Relaxed crystal structures

PbS2 (I4/mcm), relaxed in r2SCAN:
{"group": "I4/mcm", "cell": {"a": 6.153, "c": 7.552}, "sites": [["Pb", "4a", 0, 0, 0.25], ["S", "8h", 0.1194, 0.6194, 0]]}

Pb2P2S6 (P21/c), relaxed in r2SCAN:
{"group": "P2_1/n", "cell": {"a": 9.413, "b": 7.55, "c": 6.72, "beta": 91.67}, "sites": [["Pb", "4e", 0.249, 0.3787, 0.9649], ["P", "4e", 0.0657, 0.3916, 0.4371], ["S", "4e", 0.2598, 0.4967, 0.3934], ["S", "4e", 0.9625, 0.3095, 0.1845], ["S", "4e", 0.0598, 0.1998, 0.6487]]}

Cs2PbS3 (C2/m), relaxed in r2SCAN:
{"group": "C2/m", "cell": {"a": 14.676, "b": 7.381, "c": 10.418, "beta": 125.66}, "sites": [["Cs", "4i", 0.4206, 0, 0.6404], ["Cs", "4i", 0.8126, 0, 0.1868], ["Pb", "4i", 0.1259, 0, 0.1938], ["S", "4i", 0.1181, 0, 0.4208], ["S", "4i", 0.3046, 0, 0.2278], ["S", "4g", 0, 0.255, 0]]}

Cs2PbS3 (P-1), relaxed in r2SCAN:
{"group": "P-1", "cell": {"a": 8.114, "b": 7.376, "c": 10.369, "alpha": 88.95, "beta": 122.37, "gamma": 114.86}, "sites": [["Cs", "2i", 0.8423, 0.4208, 0.6414], ["Cs", "2i", 0.6372, 0.8387, 0.189], ["Pb", "2i", 0.2534, 0.1343, 0.1934], ["S", "2i", 0.2415, 0.1169, 0.4231], ["S", "2i", 0.6061, 0.3316, 0.2254], ["S", "2i", 0.9537, 0.2299, 0.991]]}

Rb2PbS3 (C2/m), relaxed in r2SCAN:
{"group": "C2/m", "cell": {"a": 14.39, "b": 7.102, "c": 10.03, "beta": 126.12}, "sites": [["Rb", "4i", 0.4193, 0, 0.6365], ["Rb", "4i", 0.824, 0, 0.191], ["Pb", "4i", 0.1319, 0, 0.1985], ["S", "4i", 0.1255, 0, 0.4356], ["S", "4i", 0.3114, 0, 0.2257], ["S", "4g", 0, 0.2642, 0]]}

CsRbPbS3 (P-1), relaxed in r2SCAN:
{"group": "P-1", "cell": {"a": 8.062, "b": 7.227, "c": 10.316, "alpha": 88.68, "beta": 123.72, "gamma": 115.28}, "sites": [["Rb", "2i", 0.8401, 0.4209, 0.6393], ["Cs", "2i", 0.634, 0.8299, 0.1869], ["Pb", "2i", 0.2631, 0.1368, 0.1987], ["S", "2i", 0.2551, 0.129, 0.4308], ["S", "2i", 0.6273, 0.3305, 0.239], ["S", "2i", 0.9674, 0.2436, 0.9886]]}

Pb3As2S8 (R-3c), relaxed in r2SCAN:
{"group": "R-3c", "cell": {"a": 9.262, "c": 27.627}, "sites": [["Pb", "18e", 0.3205, 0, 0.25], ["As", "12c", 0, 0, 0.1594], ["S", "12c", 0, 0, 0.0802], ["S", "36f", 0.2, 0.2378, 0.1854]]}

PbGeS4 (P21/c), relaxed in r2SCAN:
{"group": "P2_1/c", "cell": {"a": 8.52, "b": 9.914, "c": 8.13, "beta": 97.39}, "sites": [["Pb", "4e", 0.3166, 0.5636, 0.1573], ["Ge", "4e", 0.2238, -0.0348, 0.1208], ["S", "4e", 0.3597, 0.0628, 0.3352], ["S", "4e", 0.3347, 0.8058, 0.9902], ["S", "4e", 0.1647, 0.148, 0.9582], ["S", "4e", 0.0047, 0.9086, 0.2352]]}

BaPbS4 (C2), relaxed in r2SCAN:
{"group": "C2", "cell": {"a": 9.172, "b": 4.781, "c": 8.496, "beta": 116.3}, "sites": [["Ba", "2a", 0, 0.145, 0], ["Pb", "2b", 0, 0.8219, 0.5], ["S", "4c", 0.1571, 0.3918, 0.7597], ["S", "4c", 0.8264, 0.6467, 0.717]]}

BaPbS4 (I4), relaxed in r2SCANh:
{"group": "I4", "cell": {"a": 6.241, "c": 8.011}, "sites": [["Ba", "2a", 0, 0, 0], ["Pb", "2a", 0, 0, 0.4941], ["S", "8c", 0.1006, 0.6335, 0.2735]]}

PbHfS3 (Pnma), relaxed in HSEsol:
{"group": "Pnma", "cell": {"a": 6.992, "b": 9.628, "c": 6.654}, "sites": [["Pb", "4c", 0.073, 0.25, 0.0209], ["Hf", "4b", 0, 0, 0.5], ["S", "4c", 0.9805, 0.25, 0.6064], ["S", "8d", 0.1954, 0.9483, 0.8097]]}

PbHfS3 (R3c), relaxed in r2SCAN:
{"group": "R3c", "cell": {"a": 6.942, "c": 17.216}, "sites": [["Pb", "6a", 0, 0, 0.301], ["Hf", "6a", 0, 0, 0.0187], ["S", "18b", 0.4177, 0.0082, 0.2601]]}

Pb2ThHfS6 (P21/c), relaxed in r2SCANh:
{"group": "P2_1/n", "cell": {"a": 6.868, "b": 7.336, "c": 10.04, "beta": 90.08}, "sites": [["Pb", "4e", 0.0197, 0.0664, 0.2487], ["Hf", "2b", 0.5, 0, 0], ["Th", "2c", 0, 0.5, 0], ["S", "4e", 0.6215, 0.965, 0.2383], ["S", "4e", 0.8046, 0.1797, 0.9419], ["S", "4e", 0.6708, 0.7018, 0.9405]]}

SrPb2Hf2S7 (Cmc21), relaxed in r2SCANh:
{"group": "Cmc2_1", "cell": {"a": 24.877, "b": 6.751, "c": 7.094}, "sites": [["Sr", "4a", 0, 0.7642, 0.06], ["Pb", "8b", 0.1864, 0.7722, 0.905], ["Hf", "8b", 0.0994, 0.2522, -0.0223], ["S", "4a", 0, 0.3331, 0.9693], ["S", "8b", 0.1137, 0.5605, 0.1774], ["S", "8b", 0.0805, 0.9399, 0.7893], ["S", "8b", 0.1978, 0.1662, 0.0057]]}

BaPb2Hf2S7 (Cmc21), relaxed in r2SCANh:
{"group": "Cmc2_1", "cell": {"a": 25.121, "b": 6.892, "c": 7.062}, "sites": [["Ba", "4a", 0, 0.7578, 0.04], ["Pb", "8b", 0.1866, 0.784, 0.9142], ["Hf", "8b", 0.101, 0.2537, 0.983], ["S", "4a", 0, 0.3053, 0.9867], ["S", "8b", 0.1132, 0.5514, 0.1874], ["S", "8b", 0.0866, 0.9529, 0.7837], ["S", "8b", 0.1992, 0.1736, 0.012]]}

BaPb2Hf2S7 (Cmc21), relaxed in r2SCAN:
{"group": "Cmc2_1", "cell": {"a": 25.107, "b": 6.902, "c": 7.063}, "sites": [["Ba", "4a", 0, 0.7581, 0.04], ["Pb", "8b", 0.187, 0.7826, 0.9154], ["Hf", "8b", 0.101, 0.2535, 0.9837], ["S", "4a", 0, 0.3063, 0.9868], ["S", "8b", 0.1134, 0.5509, 0.188], ["S", "8b", 0.0865, 0.9539, 0.7831], ["S", "8b", 0.1995, 0.1733, 0.0123]]}
